Relaxed structures: GaAs0.5P0.5/GaP on GaAs0.125P0.875(001)

Each layer is strained to the substrate's lattice, and an alloy is one quasirandom cell.

Bulk GaAs0.5P0.5, strained in its (001) plane (GaAs0.5P0.5), relaxed in r2SCAN+rVV10:
{"group": "C2", "cell": {"a": 10.924, "b": 10.924, "c": 11.219, "beta": 90.0}, "sites": [["As", "4c", 0.125, 0.873, 0.8729], ["As", "4c", 0.1251, 0.377, 0.8728], ["As", "4c", 0.1269, 0.125, 0.6229], ["As", "4c", 0.1271, 0.125, 0.1271], ["Ga", "2a", 0, 0.2502, 0], ["Ga", "2a", 0, 0.7436, 0], ["Ga", "2b", 0, 0.2564, 0.5], ["Ga", "2b", 0, 0.7497, 0.5], ["Ga", "4c", 0.003, 0.5033, 0.2544], ["Ga", "4c", 0.0032, 0.9966, 0.2544], ["Ga", "4c", 0.2435, 0.75, 0.25], ["Ga", "4c", 0.2465, 0.5032, 0.0044], ["Ga", "4c", 0.2467, 0.4969, 0.5042], ["Ga", "4c", 0.2498, 0.7501, 0.7413], ["P", "4c", 0.1229, 0.625, 0.1272], ["P", "4c", 0.1231, 0.625, 0.6228], ["P", "4c", 0.125, 0.377, 0.3771], ["P", "4c", 0.1251, 0.873, 0.3772]]}

A superlattice of the two layers (14 As, 48 Ga and 34 P atoms), relaxed in r2SCAN:
96
Lattice="7.7244 0 0 0 7.7244 0 0 0 33.0686" pbc="T T T"
Ga 3.859 0.002 0.637
Ga 0.038 3.878 0.688
Ga 3.825 3.863 0.672
Ga 0.003 7.711 0.655
P 1.938 3.873 2.072
As 5.786 3.872 2.093
As 1.939 7.716 2.094
As 5.785 7.714 2.094
Ga 5.793 1.932 3.52
Ga 1.933 1.987 3.463
Ga 1.971 5.74 3.501
Ga 5.75 5.792 3.557
As 0.019 1.949 4.939
As 3.845 1.946 4.936
As 0.016 5.777 4.936
P 3.843 5.775 4.923
Ga 3.811 7.671 6.305
Ga 0.001 3.865 6.409
Ga 3.859 3.912 6.356
Ga 0.054 7.723 6.359
P 1.947 3.876 7.731
P 5.777 3.878 7.73
P 1.95 7.708 7.731
As 5.778 7.71 7.727
Ga 1.98 1.932 9.057
Ga 5.743 1.981 9.104
Ga 5.792 5.744 9.15
Ga 1.935 5.789 9.103
As 0.015 1.945 10.481
P 3.845 1.948 10.477
P 0.016 5.774 10.475
P 3.848 5.777 10.477
Ga 0.001 7.669 11.848
Ga 3.86 7.723 11.797
Ga 0.054 3.913 11.901
Ga 3.811 3.865 11.852
P 1.95 3.881 13.285
As 5.778 3.88 13.27
As 1.948 7.707 13.269
As 5.776 7.704 13.268
Ga 1.933 1.972 14.646
Ga 5.794 1.931 14.684
Ga 1.99 5.754 14.705
Ga 5.735 5.79 14.744
As 0.011 1.937 16.111
As 3.853 1.937 16.109
As 0.009 5.787 16.108
P 3.852 5.785 16.135
Ga 3.862 3.897 17.531
Ga 0.01 7.721 17.549
Ga 3.851 7.688 17.517
Ga 0 3.866 17.562
P 1.939 3.869 18.895
P 5.785 3.869 18.892
P 1.938 7.717 18.893
P 5.785 7.717 18.873
Ga 1.94 1.931 20.234
Ga 5.784 1.927 20.227
Ga 1.932 5.793 20.249
Ga 5.792 5.797 20.242
P 3.864 1.93 21.59
P 7.722 1.93 21.574
P 3.864 5.795 21.594
P 7.722 5.795 21.59
Ga -0.001 0.004 22.933
Ga 3.863 0.001 22.939
Ga 3.863 3.861 22.938
Ga 7.723 3.859 22.931
P 1.93 0.001 24.284
P 5.795 0.001 24.284
P 1.93 3.861 24.284
P 5.795 3.861 24.284
Ga 1.931 1.93 25.634
Ga 5.794 1.931 25.633
Ga 1.931 5.795 25.633
Ga 5.794 5.794 25.631
P 3.864 1.93 26.982
P 7.723 1.93 26.982
P 3.864 5.795 26.984
P 7.723 5.795 26.982
Ga 3.866 0.002 28.336
Ga 7.721 0.001 28.334
Ga 0 3.863 28.327
Ga 3.863 3.861 28.329
P 1.93 0.003 29.678
P 5.795 0.004 29.696
P 1.929 3.861 29.675
P 5.795 3.861 29.678
Ga 1.923 1.932 31.029
Ga 5.801 1.943 31.044
Ga 1.932 5.793 31.018
Ga 5.793 5.784 31.032
P 0.007 1.94 32.401
P 3.855 1.941 32.377
P 0.007 5.786 32.376
P 3.855 5.786 32.376
